Relaxed structures: Fddd TiSi2(010) on Fm-3m Ni(111)

1 cell of TiSi2(010) on 4 of Ni(111), with [10-1] along [10-1]; the film is strained by +2.7% and −0.1% in the plane and +0.0% along its normal. The learned potential PET-MAD placed the film on the substrate, for up to three pairs of terminations. DFT then relaxed up to 6 Å on each side of the interface, with the rest of the substrate held and the rest of the film rigid, and the same atoms of each slab alone.

The interface (24 Ni, 12 Si and 6 Ti atoms), relaxed in r2SCAN+rVV10:
42
Lattice="4.9059 0 0 -2.4529 4.2486 0 0 0 36" pbc="T T F"
Ni 1.226 0.708 6.569
Ni 3.679 0.708 6.569
Ni 0 2.832 6.569
Ni 2.453 2.832 6.569
Ni 0 1.416 8.572
Ni 2.453 1.416 8.572
Ni -1.227 3.541 8.572
Ni 1.226 3.541 8.572
Ni 0 0 10.575
Ni 2.453 0 10.575
Ni -1.227 2.124 10.575
Ni 1.226 2.124 10.575
Ni 1.222 0.711 12.568
Ni 3.683 0.708 12.597
Ni 0.002 2.829 12.598
Ni 2.446 2.836 12.567
Ni 2.444 1.426 14.537
Ni -1.246 3.547 14.544
Ni 0.026 1.396 14.632
Ni 1.241 3.532 14.623
Ni -1.226 2.174 16.487
Ni -0.063 4.247 16.485
Ni 1.195 2.161 16.773
Ni 4.847 0.016 16.854
Si 2.787 1.224 18.248
Ti -0.585 3.182 18.744
Si 1.857 3.389 19.184
Si 0.702 1.139 20
Ti 3.15 1.123 20.741
Si -0.541 3.25 21.478
Si 1.918 3.255 22.05
Ti 0.698 1.128 22.739
Si 3.152 1.136 23.494
Si -0.529 3.258 24.13
Ti 1.923 3.26 24.839
Si 0.7 1.135 25.525
Si 3.162 1.124 26.107
Ti -0.538 3.256 26.863
Si 1.93 3.263 27.683
Si 0.713 1.057 28.037
Ti 3.184 1.159 28.836
Si 0.188 2.925 29.436

The strained slab of Fddd TiSi2(010) alone (12 Si and 6 Ti atoms), relaxed in r2SCAN+rVV10:
18
Lattice="4.9059 0 0 -2.4529 4.2486 0 0 0 25.6" pbc="T T F"
Si 3.601 0.996 7.156
Ti -0.45 3.305 7.741
Si 1.997 3.165 8.34
Si 0.683 1.137 8.863
Ti 3.152 1.125 9.774
Si -0.496 3.235 10.458
Si 1.947 3.242 11.024
Ti 0.718 1.116 11.687
Si 3.172 1.119 12.483
Si -0.508 3.241 13.119
Ti 1.944 3.243 13.829
Si 0.72 1.118 14.515
Si 3.183 1.107 15.097
Ti -0.517 3.239 15.852
Si 1.951 3.246 16.673
Si 0.734 1.04 17.026
Ti 3.204 1.142 17.826
Si 0.208 2.908 18.426
